Relaxed point defects in MgGeAl2P4 (I-42m)

Each is one defect in a periodic cell, named by the atoms that it adds and removes. Nearby atoms may have rearranged, and its site needn't be the most stable one. Unless it was free, the lattice is the bulk crystal's, which may come from another functional.

Mg in place of one P atom (Al12Ge6Mg7P23, charge +2, atomic moments summing to 0.4 μB), loosely relaxed in r2SCAN:
48
Lattice="2.8007 -8.4022 -5.4172 2.8007 8.4022 -5.4172 8.4022 -2.8007 5.4172" pbc="T T T"
Al 5.581 -2.808 -8.213
Al 8.556 -0.398 -7.909
Al 5.19 2.953 -7.89
P 4.235 -4.28 -6.983
P 6.859 -1.428 -6.755
P 4.179 1.232 -6.757
Ge 5.379 -5.799 -5.672
Mg 8.389 -2.895 -5.371
Ge 5.591 -0.024 -5.388
Ge 11.191 -0.041 -5.381
Mg 3.03 -8.156 -5.302
Mg 8.405 2.776 -5.325
P 6.778 -4.431 -4.135
P 12.606 -4.184 -4.088
P 4.228 -1.377 -4.096
P 4.305 4.285 -4.052
P 9.852 -1.345 -4.014
P 6.921 1.285 -4.018
Mg 5.171 -6.043 -3.019
Al 8.389 -5.648 -2.821
Al 11.164 -2.866 -2.751
Al 5.574 -2.821 -2.811
Al 2.796 -0.024 -2.792
Al 8.394 -0.017 -2.698
Al 5.63 2.817 -2.747
Al 11.186 2.865 -2.66
P 9.657 -4.181 -1.472
P 7.042 -1.537 -1.462
P 4.123 1.471 -1.546
P 9.774 -9.682 -1.36
P 7.048 -7.121 -1.443
P 4.102 -4.175 -1.439
P 1.508 -1.42 -1.35
P 9.732 1.483 -1.406
P 7.092 4.139 -1.417
Mg 11.2 -5.638 -0.131
Ge 8.375 -2.835 -0.066
Mg 5.605 0.044 -0.133
Ge 2.8 -2.78 0.016
Ge 8.452 2.855 -0.038
Mg 11.141 0.005 0.056
P 4.224 -1.491 1.335
P 7.082 1.502 1.281
P 9.682 -7.01 1.353
P 7.086 -4.118 1.386
P 9.664 -1.529 1.353
Al 8.349 0.008 2.602
Al 5.669 -2.804 2.747

Mg in place of one P atom (Al12Ge6Mg7P23, charge +4, atomic moments summing to 0.4 μB), relaxed in r2SCAN:
48
Lattice="2.8007 -8.4022 -5.4172 2.8007 8.4022 -5.4172 8.4022 -2.8007 5.4172" pbc="T T T"
Al 5.596 -2.832 -8.208
Al 8.689 -0.495 -7.852
Al 5.095 3.106 -7.861
P 4.213 -4.291 -6.927
P 4.254 1.242 -6.858
P 6.864 -1.384 -6.807
Ge 5.673 -5.531 -5.73
Mg 8.421 -2.839 -5.412
Ge 5.61 0.013 -5.407
Ge 11.179 -0.045 -5.374
Ge 5.556 5.588 -5.377
Mg 8.386 2.801 -5.285
P 6.844 -4.355 -4.071
P 4.239 -1.327 -4.113
P 12.515 -4.293 -4.034
P 9.845 -1.326 -4.016
P 6.914 1.289 -4.005
P 4.278 4.228 -4.042
Mg 5.236 -5.952 -2.916
Al 8.456 -5.655 -2.795
Al 11.148 -2.851 -2.759
Al 5.559 -2.734 -2.792
Al 2.766 -0.032 -2.797
Al 8.392 -0.011 -2.69
Al 5.637 2.809 -2.729
Al 11.152 2.858 -2.683
Al 8.446 5.56 -2.676
P 4.108 -4.151 -1.453
P 9.663 -4.149 -1.463
P 7.058 -1.524 -1.45
P 4.126 1.414 -1.495
P 9.719 -9.68 -1.384
P 7.031 -7.084 -1.447
P 1.514 -1.476 -1.383
P 9.737 1.466 -1.413
P 7.081 4.112 -1.395
Mg 11.202 -5.576 -0.116
Ge 8.368 -2.832 -0.06
Mg 5.637 0.005 -0.085
Mg 11.131 5.539 -0.069
Mg 11.15 -0.04 0.005
Ge 8.422 2.784 -0.041
P 9.644 -6.96 1.299
P 4.227 -1.549 1.31
P 9.677 -1.535 1.345
P 7.088 1.457 1.314
P 7.081 -4.105 1.389
Al 8.366 -0.039 2.609

Mg in place of one P atom (Al12Ge6Mg7P23, charge -2, atomic moments summing to 0.4 μB), loosely relaxed in r2SCAN:
48
Lattice="2.8007 -8.4022 -5.4172 2.8007 8.4022 -5.4172 8.4022 -2.8007 5.4172" pbc="T T T"
Al 5.603 -2.731 -8.187
Al 8.335 -0.24 -8.234
Al 5.36 2.673 -8.203
P 4.255 -4.228 -7.001
P 6.902 -1.414 -6.721
P 4.152 1.274 -6.681
Ge 5.386 -5.819 -5.723
Ge 5.588 -0.03 -5.401
Mg 8.406 -2.84 -5.344
Mg 2.793 2.861 -5.324
Mg 3.332 -7.848 -4.873
P 6.816 -4.413 -4.142
P 12.62 -4.12 -4.071
P 4.235 -1.384 -4.049
P 9.89 -1.329 -3.966
P 6.957 1.297 -4.032
P 4.343 4.37 -4.031
Mg 5.126 -6.081 -3.162
Al 8.31 -5.681 -2.752
Al 5.544 -2.899 -2.768
Al 5.672 2.857 -2.78
Al 11.184 -2.851 -2.674
Al 2.778 -0.02 -2.747
Al 8.41 -0.008 -2.68
P 4.193 1.495 -1.593
P 6.976 -7.196 -1.468
P 4.046 -4.258 -1.472
P 9.657 -4.21 -1.422
P 7.032 -1.538 -1.442
P 9.728 1.519 -1.352
P 7.115 4.162 -1.379
P 9.91 -9.73 -1.209
P 1.452 -1.258 -1.214
Mg 5.563 0.027 -0.074
Ge 8.426 -8.358 0.048
Mg 11.181 -5.704 -0.031
Mg 5.611 -5.626 -0.018
Ge 8.375 -2.833 -0.026
Ge 2.9 -2.725 -0.017
Ge 8.446 2.877 0.04
P 7.055 1.497 1.344
P 7.076 -4.134 1.406
P 9.676 -1.487 1.362
P 9.645 -6.97 1.516
P 4.299 -1.518 1.454
Al 8.338 -0.003 2.676
Al 8.418 -5.464 2.841
Al 5.746 -2.768 2.821

Mg in place of one Ge atom (Al12Ge5Mg7P24, charge -2), relaxed in r2SCAN:
48
Lattice="2.8007 -8.4022 -5.4172 2.8007 8.4022 -5.4172 8.4022 -2.8007 5.4172" pbc="T T T"
Mg 5.571 0.006 -10.777
Al 5.663 -2.813 -8.16
Al 5.532 2.808 -8.151
P 6.979 -1.369 -6.945
P 4.204 1.371 -6.932
P 4.287 -4.262 -6.831
Mg 8.341 -2.753 -5.457
Ge 5.596 -5.591 -5.423
Mg 2.838 -2.744 -5.423
Mg 5.6 0.002 -5.426
Mg 2.844 2.737 -5.424
Mg 8.38 2.744 -5.357
Ge 5.607 5.555 -5.418
P 9.821 -1.286 -4.068
P 4.28 -6.901 -4.022
P 6.909 -4.258 -4.021
P 12.499 -4.29 -3.992
P 4.306 4.222 -4.031
P 4.219 -1.377 -3.91
P 6.979 1.359 -3.895
Al 5.61 -8.457 -2.762
Al 11.168 -2.728 -2.752
Al 8.39 -5.584 -2.719
Al 5.539 -2.819 -2.681
Al 2.794 -0.066 -2.661
Al 8.419 0.049 -2.676
Al 5.665 2.804 -2.681
Al 11.211 2.786 -2.689
Al 8.404 5.602 -2.705
P 9.728 -9.709 -1.391
P 7.06 -7.078 -1.435
P 4.116 -4.192 -1.37
P 9.729 -4.102 -1.418
P 7.104 -1.506 -1.405
P 4.113 1.497 -1.396
P 1.437 -1.491 -1.324
P 9.769 1.469 -1.328
P 7.083 4.164 -1.341
Mg 5.624 0.002 -0.064
Ge 8.375 -8.379 -0.017
Ge 8.403 -2.813 0.012
Ge 8.416 2.812 0.002
P 9.721 -7.029 1.331
P 4.174 -1.494 1.335
P 7.083 -4.137 1.413
P 9.735 -1.509 1.425
P 7.072 1.48 1.385
Al 8.413 0.003 2.702

Mg in place of one Ge atom (Al12Ge5Mg7P24, charge -1, atomic moments summing to 0.5 μB), relaxed in r2SCAN:
48
Lattice="2.8007 -8.4022 -5.4172 2.8007 8.4022 -5.4172 8.4022 -2.8007 5.4172" pbc="T T T"
Al 5.614 -2.829 -8.199
P 6.918 -1.307 -7.014
P 4.267 1.313 -7.004
P 4.281 -4.255 -6.837
Ge 5.608 -5.578 -5.446
Mg 2.83 -2.761 -5.415
Mg 13.972 -2.791 -5.38
Mg 8.306 -2.713 -5.44
Mg 2.881 2.695 -5.402
Mg 8.398 2.761 -5.354
Ge 5.606 5.56 -5.415
Mg 5.604 0.004 -5.304
P 4.288 -6.889 -4.063
P 9.823 -1.271 -4.062
P 6.906 -4.25 -4.029
P 12.489 -4.292 -4.026
P 4.318 4.22 -4.022
P 4.198 -1.4 -3.892
P 7.014 1.382 -3.876
Al 5.627 -8.406 -2.798
Al 2.783 -5.572 -2.766
Al 11.143 -2.78 -2.777
Al 8.389 -5.584 -2.727
Al 5.544 -2.825 -2.669
Al 5.666 2.804 -2.664
Al 11.206 2.79 -2.677
Al 8.407 5.602 -2.695
Al 2.785 -0.066 -2.65
Al 8.42 0.039 -2.648
P 9.727 -9.706 -1.394
P 7.056 -7.067 -1.434
P 4.121 -4.191 -1.359
P 9.725 -4.118 -1.411
P 7.098 -1.512 -1.391
P 4.118 1.493 -1.4
P 1.437 -1.496 -1.319
P 9.787 1.448 -1.317
P 7.067 4.18 -1.334
Mg 5.618 0.002 -0.051
Ge 8.379 -8.375 -0.024
Ge 8.406 -2.818 0.018
Ge 8.401 2.796 -0.004
P 9.706 -7.036 1.349
P 4.169 -1.502 1.349
P 7.087 -4.131 1.423
P 9.737 -1.514 1.424
P 7.071 1.478 1.388
Al 8.413 0.004 2.699

Al in place of one P atom (Al13Ge6Mg6P23, charge -2), relaxed in r2SCAN:
48
Lattice="2.8007 -8.4022 -5.4172 2.8007 8.4022 -5.4172 8.4022 -2.8007 5.4172" pbc="T T T"
Al 5.6 -2.758 -8.153
Al 8.458 -0.071 -8.095
Al 5.537 2.819 -8.083
P 4.303 -4.235 -6.875
P 6.928 -1.365 -6.771
P 4.222 1.311 -6.741
Ge 5.598 -5.604 -5.456
Mg 2.822 -2.835 -5.397
Mg 8.443 -2.789 -5.394
Ge 5.609 -0.012 -5.421
Mg 2.786 2.824 -5.378
P 12.493 -4.273 -4.052
P 6.961 1.32 -4.052
Al 4.278 -6.944 -3.982
P 6.976 -4.255 -4.041
P 4.288 -1.322 -4.01
P 9.917 -1.311 -3.999
P 4.294 4.328 -4.04
Al 5.634 2.819 -2.767
Al 8.362 -5.625 -2.703
Al 5.606 -2.842 -2.726
Al 11.208 -2.809 -2.688
Al 2.812 0.024 -2.711
Al 8.413 -0.001 -2.71
P 4.171 1.529 -1.474
P 9.727 -9.726 -1.424
P 7.107 -7.145 -1.373
P 9.726 -4.151 -1.387
P 4.083 -4.104 -1.396
P 1.475 -1.459 -1.431
P 7.073 -1.481 -1.401
P 9.716 1.495 -1.381
P 7.089 4.13 -1.413
Mg 5.588 -5.626 -0.109
Ge 8.463 -8.385 0.03
Ge 8.401 -2.81 -0.009
Ge 2.827 -2.744 -0.01
Mg 5.556 0.012 -0.023
Ge 8.361 2.79 0.015
Mg 11.158 5.568 -0.05
P 7.061 -4.144 1.355
P 4.181 -1.503 1.417
P 9.704 -1.476 1.401
P 7.042 1.457 1.394
P 9.708 -7.034 1.458
Al 8.385 -5.578 2.701
Al 5.629 -2.812 2.687
Al 8.401 0.015 2.72

Al in place of one P atom (Al13Ge6Mg6P23, charge -1, atomic moments summing to 0.3 μB), relaxed in r2SCAN:
48
Lattice="2.8007 -8.4022 -5.4172 2.8007 8.4022 -5.4172 8.4022 -2.8007 5.4172" pbc="T T T"
Al 5.611 -2.766 -8.153
Al 8.464 -0.135 -8.092
Al 5.471 2.836 -8.082
P 4.294 -4.236 -6.9
P 6.929 -1.384 -6.758
P 4.209 1.308 -6.738
Ge 5.601 -5.612 -5.544
Mg 2.816 -2.832 -5.424
Mg 8.42 -2.824 -5.368
Ge 5.609 -0.01 -5.424
Mg 2.78 2.824 -5.366
P 6.963 1.316 -4.055
P 6.922 -4.306 -4.044
P 12.506 -4.258 -4.025
P 4.285 -1.331 -4.032
P 9.897 -1.317 -3.995
P 4.304 4.322 -4.038
Al 4.365 -6.85 -3.91
Al 5.656 2.825 -2.772
Al 8.361 -5.631 -2.715
Al 5.594 -2.84 -2.737
Al 11.188 -2.809 -2.678
Al 2.823 0.016 -2.733
Al 8.407 0.002 -2.703
P 4.185 1.519 -1.505
P 9.739 -9.695 -1.388
P 7.092 -7.144 -1.39
P 9.704 -4.153 -1.395
P 4.085 -4.118 -1.405
P 7.068 -1.493 -1.412
P 1.503 -1.446 -1.398
P 9.723 1.498 -1.379
P 7.097 4.135 -1.398
Mg 5.602 -5.616 -0.076
Ge 8.424 -8.383 0.038
Ge 2.84 -2.767 0
Ge 8.396 -2.807 -0.008
Mg 5.575 0.02 -0.042
Ge 8.386 2.803 0.012
Mg 11.157 5.571 -0.034
P 9.686 -7.022 1.431
P 7.067 -4.131 1.378
P 4.202 -1.51 1.399
P 9.699 -1.483 1.403
P 7.053 1.474 1.381
Al 8.387 -5.565 2.718
Al 5.64 -2.806 2.712
Al 8.395 0.022 2.698

Ge in place of one Mg atom (Al12Ge7Mg5P24, charge +2), loosely relaxed in r2SCAN:
48
Lattice="2.8007 -8.4022 -5.4172 2.8007 8.4022 -5.4172 8.4022 -2.8007 5.4172" pbc="T T T"
Al 5.648 -2.795 -8.108
Al 8.405 -0.063 -8.102
Al 5.531 2.806 -8.108
P 4.268 -4.264 -6.829
P 6.914 -1.326 -6.772
P 4.265 1.316 -6.8
Ge 5.583 -5.612 -5.471
Mg 8.357 -2.852 -5.382
Ge 5.58 0.007 -5.397
Ge 11.194 -0.027 -5.362
Mg 2.808 2.818 -5.419
Ge 5.6 5.6 -5.366
P 4.199 -6.991 -4.07
P 12.609 -4.205 -4.085
P 6.845 -4.345 -3.984
P 4.248 -1.322 -4.01
P 9.851 -1.341 -4.019
P 6.927 1.329 -4.037
P 4.281 4.283 -4.002
Al 8.409 -5.611 -2.719
Al 5.576 -2.787 -2.708
Al 11.196 -2.761 -2.707
Al 2.801 0.048 -2.719
Al 8.38 0 -2.719
Al 5.617 2.793 -2.716
Al 11.154 2.805 -2.724
Al 8.408 5.541 -2.727
P 9.8 -9.787 -1.351
P 7.125 -7.132 -1.422
P 4.077 -4.093 -1.417
P 9.733 -4.129 -1.427
P 7.075 -1.484 -1.409
P 4.131 1.48 -1.396
P 9.73 1.47 -1.411
P 7.074 4.123 -1.385
P 1.402 -1.395 -1.321
Ge 8.43 2.802 -0.052
Ge 11.196 -11.186 0.002
Mg 5.601 -5.612 -0.046
Mg 11.193 -5.594 -0.011
Ge 8.413 -2.796 -0.034
Mg 5.638 0.023 -0.004
P 9.718 -7.062 1.4
P 7.088 -4.13 1.353
P 4.155 -1.468 1.405
P 9.733 -1.482 1.367
P 7.13 1.514 1.407
Al 8.462 0.001 2.674

Ge in place of one Al atom (Al11Ge7Mg6P24, charge -1), relaxed in r2SCAN:
48
Lattice="2.8007 -8.4022 -5.4172 2.8007 8.4022 -5.4172 8.4022 -2.8007 5.4172" pbc="T T T"
Al 5.61 -2.818 -8.103
Al 8.442 -0.05 -8.132
P 4.28 -4.302 -6.792
P 6.94 -1.34 -6.8
P 4.314 1.29 -6.782
Ge 5.629 -5.657 -5.422
Mg 8.418 -2.799 -5.382
Ge 5.605 -0.03 -5.398
Mg 2.826 2.796 -5.431
Mg 8.385 2.796 -5.415
Mg 2.803 8.389 -5.418
P 4.406 -7.067 -4.065
P 6.921 -4.298 -4.02
P 12.534 -4.29 -4
P 4.283 -1.36 -3.989
P 9.91 -1.292 -4.003
P 6.941 1.301 -4.015
P 4.288 4.284 -4.016
Ge 2.767 -5.604 -2.873
Al 8.392 -5.609 -2.705
Al 5.588 -2.84 -2.686
Al 11.223 -2.79 -2.697
Al 2.79 -0.015 -2.721
Al 8.409 -0.001 -2.69
Al 5.622 2.801 -2.726
Al 8.39 5.621 -2.687
P 9.713 -9.697 -1.351
P 7.049 -7.075 -1.414
P 4.111 -4.147 -1.381
P 9.716 -4.102 -1.415
P 1.467 -1.474 -1.409
P 7.075 -1.486 -1.4
P 4.142 1.475 -1.437
P 9.721 1.491 -1.378
P 7.082 4.117 -1.377
Ge 8.385 -8.32 0.007
Mg 11.208 -5.559 -0.036
Ge 2.806 -2.798 -0.008
Ge 8.378 -2.811 0.007
Mg 5.589 -0.004 -0.006
Ge 8.398 2.794 0.022
P 9.593 -6.854 1.324
P 7.016 -4.085 1.413
P 4.151 -1.499 1.405
P 9.721 -1.479 1.382
P 7.071 1.468 1.409
Al 8.328 -5.525 2.707
Al 8.399 -0.015 2.72

Al in place of one Mg atom (Al25Ge12Mg11P48, charge +1), relaxed in r2SCAN:
96
Lattice="-8.4022 -8.4022 -5.4172 8.4022 -8.4022 -5.4172 5.6015 -5.6015 10.8345" pbc="T T T"
P 1.41 -15.397 -9.499
Al -0.015 -14.011 -8.122
P 1.315 -18.117 -6.804
P -1.322 -15.472 -6.796
P -4.325 -12.476 -6.821
P 1.334 -12.544 -6.818
Ge 5.629 -11.181 -5.455
Ge 0.005 -16.793 -5.398
Mg -2.827 -13.975 -5.427
Mg 2.83 -13.979 -5.389
Ge -5.624 -11.179 -5.382
Ge 0.003 -11.214 -5.424
Mg 2.798 -8.402 -5.418
P 6.992 -9.809 -4.08
P 4.277 -18.148 -4.013
P 1.337 -15.477 -4.012
P -1.32 -12.531 -4.032
P 4.338 -12.476 -4.013
P -4.276 -9.871 -4.018
P 1.327 -9.892 -4.031
P -1.311 -6.917 -4.02
P 4.281 -6.924 -4.01
Al 2.817 -16.805 -2.706
Al 0.002 -14.002 -2.71
Al 5.615 -13.997 -2.699
Al -2.793 -11.211 -2.715
Al 2.811 -11.195 -2.711
Al 8.426 -11.195 -2.71
Al -5.607 -8.419 -2.703
Al 0.006 -8.408 -2.716
Al 5.613 -8.378 -2.698
Al -2.809 -5.622 -2.712
Al 2.789 -5.593 -2.708
P 1.537 -18.33 -1.403
P -1.466 -15.336 -1.397
P 4.123 -15.316 -1.392
P 1.486 -12.677 -1.406
P 7.09 -12.66 -1.398
P -1.483 -9.724 -1.407
P 4.145 -9.728 -1.402
P -4.139 -7.083 -1.39
P 1.488 -7.089 -1.404
P -1.475 -4.13 -1.411
P 4.194 -20.996 -1.341
Ge 2.83 -19.627 0.037
Mg 0.03 -16.83 -0.027
Mg 5.606 -16.791 0.002
Ge 2.794 -13.996 0.003
Ge 8.42 -13.99 -0.001
Mg -5.596 -11.206 -0.011
Mg 0.006 -11.198 -0.014
Mg 5.604 -11.205 0.019
Ge -2.806 -8.42 0
Ge 2.816 -8.4 -0.006
Mg -0.002 -5.619 -0.007
P 4.129 -18.276 1.408
P 1.464 -15.33 1.393
P 7.09 -15.308 1.392
P -1.48 -12.688 1.376
P 4.115 -12.685 1.403
P 9.748 -12.677 1.404
P 1.49 -9.725 1.386
P 7.095 -9.724 1.408
P -1.493 -7.086 1.392
P 4.131 -7.078 1.385
P 1.472 -4.131 1.395
Al 2.795 -16.787 2.712
Al 8.391 -16.809 2.698
Al -0.005 -13.986 2.698
Al 5.606 -13.995 2.712
Al 11.213 -14.027 2.702
Al -2.774 -11.212 2.702
Al 2.808 -11.195 2.709
Al 8.414 -11.21 2.715
Al 0.007 -8.399 2.692
Al 5.605 -8.399 2.706
Al 2.809 -5.611 2.706
P 4.291 -15.487 4.016
P 9.879 -15.482 4.008
P 1.327 -12.535 4.014
P 6.926 -12.513 4.029
P -1.324 -9.877 4.013
P 4.282 -9.872 4.024
P 1.321 -6.922 4.018
P 4.284 -4.284 4.012
Mg 2.818 -14.003 5.415
Ge -0.023 -11.23 5.38
Ge 5.604 -11.187 5.422
Mg 2.768 -8.432 5.419
Ge 5.604 -5.612 5.4
P 1.274 -9.933 6.818
P 6.931 -9.857 6.816
P 4.271 -6.932 6.791
Al 5.581 -8.392 8.117
P 7.015 -7.014 9.491
Al 5.604 -5.604 10.829

Ge in place of one Al atom (Al23Ge13Mg12P48, charge +1), relaxed in r2SCAN:
96
Lattice="-8.4022 -8.4022 -5.4172 8.4022 -8.4022 -5.4172 5.6015 -5.6015 10.8345" pbc="T T T"
P 1.456 -15.327 -9.449
Ge 0.005 -14.005 -8.13
P -1.318 -15.455 -6.81
P 1.325 -12.553 -6.809
Ge 0.035 -16.795 -5.408
Mg -2.819 -13.977 -5.393
Mg 2.827 -14.029 -5.394
Ge -5.603 -11.199 -5.411
Ge -0.021 -11.208 -5.406
Ge 5.602 -11.207 -5.422
P 4.285 -18.123 -4.028
P 1.33 -15.476 -4.006
P -1.326 -12.522 -4.008
P 4.284 -12.519 -4.022
P -4.287 -9.866 -4.026
P 1.329 -9.894 -4.036
P 6.928 -9.889 -4.025
P -1.312 -6.923 -4.029
P 4.286 -6.918 -4.023
Al 2.818 -16.805 -2.704
Al 0.004 -13.996 -2.691
Al 5.609 -14.002 -2.709
Al -2.81 -11.191 -2.7
Al 2.814 -11.198 -2.706
Al 8.404 -11.213 -2.711
Al -5.592 -8.403 -2.681
Al 0.005 -8.405 -2.717
Al 5.602 -8.409 -2.739
Al -2.786 -5.603 -2.714
Al 2.797 -5.6 -2.709
P 1.499 -18.276 -1.383
P -1.478 -15.322 -1.394
P 4.127 -15.32 -1.39
P 1.492 -12.675 -1.391
P 7.081 -12.678 -1.392
P -1.473 -9.721 -1.401
P 4.142 -9.712 -1.392
P 9.722 -9.721 -1.4
P -4.112 -7.075 -1.398
P 1.488 -7.089 -1.402
P -1.477 -4.12 -1.398
P 4.12 -4.121 -1.394
Mg 5.634 -16.783 -0.024
Ge -2.798 -14.001 0
Ge 2.807 -14.001 0.005
Ge 8.411 -13.999 -0.006
Mg 0.002 -11.201 0
Mg 5.605 -11.203 0.011
Ge -2.79 -8.403 -0.002
Ge 2.806 -8.403 0.002
Mg 0.005 -5.604 -0.009
P 4.152 -18.282 1.389
P 1.495 -15.337 1.395
P 7.083 -15.316 1.394
P -1.471 -12.689 1.393
P 4.118 -12.682 1.405
P 9.722 -12.679 1.394
P 1.482 -9.723 1.395
P 7.09 -9.704 1.386
P -1.48 -7.076 1.389
P 4.126 -7.083 1.393
P 1.484 -4.126 1.393
Al 2.801 -16.798 2.738
Al 8.408 -16.799 2.679
Al 0.007 -14.01 2.705
Al 5.611 -13.991 2.71
Al 11.194 -14.016 2.695
Al -2.795 -11.207 2.693
Al 2.799 -11.196 2.715
Al 8.413 -11.192 2.708
Al 0.005 -8.393 2.696
Al 5.604 -8.398 2.711
Al 2.805 -5.602 2.71
P -1.312 -15.482 4.022
P 4.293 -15.483 4.021
P 9.871 -15.493 4.022
P 1.313 -12.525 4.031
P 6.929 -12.509 4.02
P 12.525 -12.533 4.005
P -1.321 -9.878 4.006
P 4.284 -9.878 4.021
P 1.323 -6.924 4.02
P 4.282 -4.28 4.02
Mg 2.806 -13.998 5.418
Mg 8.4 -13.999 5.409
Ge -0.001 -11.176 5.406
Ge 5.606 -11.193 5.418
Ge 11.211 -11.229 5.407
Mg 2.807 -8.399 5.414
Mg 8.402 -8.401 5.42
Mg 2.805 -2.804 5.417
P 1.322 -9.887 6.812
P 6.927 -9.878 6.815
P 4.285 -6.923 6.812
Al 5.604 -8.399 8.126
Mg 5.578 -5.623 10.808

Mg in place of one Al atom (Al23Ge12Mg13P48, charge -1), relaxed in r2SCAN:
96
Lattice="-8.4022 -8.4022 -5.4172 8.4022 -8.4022 -5.4172 5.6015 -5.6015 10.8345" pbc="T T T"
P 1.556 -15.392 -9.491
Mg 0 -14.002 -8.121
P 1.389 -12.443 -6.752
Mg 2.791 -13.997 -5.41
Ge 0.026 -11.175 -5.413
Ge 5.602 -11.196 -5.415
Mg -2.805 -8.41 -5.419
Mg 2.804 -8.41 -5.4
P 4.273 -18.126 -4.016
P 1.299 -15.499 -4.034
P -1.301 -12.525 -4.031
P 4.284 -12.521 -4.016
P -4.259 -9.912 -4.017
P 1.306 -9.854 -3.988
P 6.915 -9.877 -4.02
P -1.333 -6.924 -4.012
P 4.279 -6.925 -4.018
Al 2.776 -16.807 -2.715
Al -0.003 -14.015 -2.719
Al 5.598 -13.995 -2.705
Al -2.781 -11.223 -2.715
Al 2.778 -11.212 -2.71
Al 8.402 -11.19 -2.708
Al -5.582 -8.418 -2.73
Al -0.007 -8.385 -2.684
Al 5.585 -8.418 -2.677
Al -2.816 -5.597 -2.705
Al 2.805 -5.604 -2.71
P 4.119 -20.901 -1.379
P 4.111 -15.322 -1.414
P 1.464 -12.693 -1.398
P 7.088 -12.683 -1.4
P -1.488 -9.722 -1.386
P 4.086 -9.743 -1.396
P 9.723 -9.721 -1.395
P -4.124 -7.085 -1.389
P 1.472 -7.061 -1.382
P -1.481 -4.124 -1.395
P 4.117 -4.122 -1.395
P 7.009 -7.154 -1.335
Ge 2.776 -19.568 0.003
Mg 5.584 -16.809 -0.005
Ge 2.796 -14.005 -0.004
Ge 8.396 -14.007 0.007
Mg -0.003 -11.205 0.001
Mg 5.595 -11.205 -0.018
Mg 11.194 -11.198 0
Ge -2.808 -8.399 0.01
Ge 2.794 -8.396 0
Ge 8.359 -8.43 0.006
Mg -0.008 -5.594 0.016
Mg 5.6 -5.612 0.006
Ge 2.802 -2.802 -0.001
P 4.046 -18.214 1.343
P 1.449 -15.3 1.389
P 7.08 -15.33 1.392
P -1.499 -12.67 1.397
P 4.132 -12.689 1.381
P 9.721 -12.688 1.398
P 7.063 -9.76 1.414
P 1.481 -9.724 1.393
P -1.48 -7.085 1.41
P 4.108 -7.084 1.412
P 1.476 -4.116 1.402
Al 2.773 -16.792 2.683
Al 8.415 -16.78 2.739
Al -0.013 -13.986 2.706
Al 5.592 -14.022 2.707
Al 11.223 -13.98 2.718
Al -2.807 -11.19 2.724
Al 2.815 -11.208 2.691
Al 8.38 -11.226 2.712
Al 0.001 -8.413 2.719
Al 5.598 -8.41 2.71
Al 2.793 -5.599 2.715
P 4.267 -15.486 4.017
P 9.91 -15.453 4.021
P 6.913 -12.551 4.029
P 1.347 -12.522 3.994
P -1.309 -9.89 4.033
P 4.278 -9.889 4.024
P 9.846 -9.891 3.996
P 1.319 -6.922 4.028
P 6.917 -6.924 4.021
P 4.28 -4.279 4.025
Mg -2.793 -13.997 5.418
Ge 0.023 -11.235 5.415
Ge 5.597 -11.218 5.419
Mg 2.793 -8.412 5.424
Mg 8.397 -8.406 5.414
Ge 5.597 -5.605 5.42
P 1.313 -9.878 6.82
P 6.915 -9.89 6.809
P 4.275 -6.924 6.815
Al 5.602 -8.407 8.124
P 7.078 -7.085 9.429

Al in place of one Ge atom (Al25Ge11Mg12P48, charge -1), relaxed in r2SCAN:
96
Lattice="-8.4022 -8.4022 -5.4172 8.4022 -8.4022 -5.4172 5.6015 -5.6015 10.8345" pbc="T T T"
P 1.481 -15.325 -9.431
Al -0.036 -14.012 -8.126
P 1.314 -12.532 -6.817
Mg 2.777 -14.024 -5.397
Ge -0.007 -11.217 -5.415
Ge 5.604 -11.201 -5.406
Mg 2.793 -8.418 -5.414
Mg 8.399 -8.405 -5.401
P 4.269 -18.123 -4.013
P 1.322 -15.479 -4.002
P -1.322 -12.538 -4.015
P 4.275 -12.528 -4.026
P -4.267 -9.889 -4.043
P 1.314 -9.896 -4.018
P 6.919 -9.886 -4.013
P -1.326 -6.932 -4.015
P 4.266 -6.925 -4.044
Al 2.79 -16.768 -2.708
Al 0.033 -14.012 -2.706
Al 5.601 -13.997 -2.702
Al -2.801 -11.211 -2.714
Al 2.802 -11.208 -2.699
Al 8.437 -11.197 -2.71
Al -5.61 -8.439 -2.708
Al -0.003 -8.414 -2.705
Al 5.609 -8.368 -2.706
Al -2.811 -5.611 -2.704
Al 2.802 -5.608 -2.715
P 4.134 -15.317 -1.377
P 1.478 -12.668 -1.368
P 7.085 -12.673 -1.403
P -1.485 -9.729 -1.388
P 4.129 -9.722 -1.402
P 9.726 -9.729 -1.415
P -4.133 -7.089 -1.398
P 1.478 -7.089 -1.4
P 7.076 -7.077 -1.415
P -1.488 -4.125 -1.397
P 4.124 -4.129 -1.402
Mg 5.609 -16.799 0
Ge 2.803 -13.999 0.011
Ge 8.402 -13.991 0.002
Mg -0.006 -11.2 0.019
Mg 5.617 -11.187 0.019
Mg 11.18 -11.185 -0.017
Ge -2.813 -8.406 0.005
Ge 2.812 -8.402 0
Al 8.399 -8.404 0.002
Mg -0.006 -5.612 -0.011
Mg 5.616 -5.625 -0.02
Ge 2.804 -2.809 -0.007
P 4.12 -18.273 1.372
P 1.474 -15.331 1.396
P 7.087 -15.323 1.396
P -1.492 -12.686 1.403
P 4.123 -12.681 1.402
P 9.716 -12.674 1.405
P 1.481 -9.717 1.399
P 7.071 -9.731 1.416
P -1.485 -7.082 1.396
P 4.127 -7.088 1.405
P 1.48 -4.142 1.373
Al 2.802 -16.81 2.703
Al 8.395 -16.808 2.717
Al -0.003 -14.006 2.708
Al 5.603 -14.006 2.71
Al 11.194 -13.997 2.712
Al -2.81 -11.198 2.713
Al 2.803 -11.199 2.714
Al 8.363 -11.195 2.711
Al 0 -8.398 2.71
Al 5.607 -8.439 2.711
Al 2.803 -5.604 2.705
P 4.282 -15.488 4.017
P 9.882 -15.49 4.023
P 1.319 -12.524 4.019
P 6.915 -12.542 4.043
P 12.525 -12.528 4.028
P -1.317 -9.882 4.022
P 9.88 -9.882 4.009
P 1.32 -6.92 4.028
P 6.92 -6.923 4.018
P 4.275 -4.278 4.027
P 4.261 -9.881 4.05
Mg 2.805 -14.007 5.406
Ge -0.005 -11.211 5.424
Ge 5.595 -11.209 5.425
Ge 11.193 -11.196 5.409
Mg 2.79 -8.398 5.435
Mg 8.399 -8.407 5.404
Ge 5.602 -5.606 5.411
P 1.313 -9.885 6.819
P 6.919 -9.883 6.816
P 4.278 -6.916 6.82
Al 5.597 -8.403 8.128
P 7.076 -7.08 9.439
